Relaxed crystal structures

BiCu3S4 (Pmn21), relaxed in r2SCAN:
{"group": "Pmn2_1", "cell": {"a": 7.644, "b": 6.555, "c": 6.437}, "sites": [["Bi", "2a", 0, 0.1666, 0], ["Cu", "2a", 0, 0.8214, 0.4973], ["Cu", "4b", 0.2491, 0.3328, 0.4927], ["S", "2a", 0, 0.1569, 0.4238], ["S", "2a", 0, 0.7917, 0.8474], ["S", "4b", 0.2228, 0.6477, 0.3432]]}

NdBi (Fm-3m), relaxed in r2SCAN:
{"group": "Fm-3m", "cell": {"a": 6.506}, "sites": [["Nd", "4a", 0, 0, 0], ["Bi", "4b", 0.5, 0.5, 0.5]]}

La2BiN (P21/m), no spin, relaxed in r2SCAN:
{"group": "P2_1/m", "cell": {"a": 4.899, "b": 4.758, "c": 9.578, "beta": 92.35}, "sites": [["La", "2e", 0.7415, 0.25, 0.0026], ["La", "2e", 0.2413, 0.25, 0.3256], ["Bi", "2e", 0.265, 0.25, 0.6976], ["N", "2e", 0.2138, 0.25, 0.0869]]}
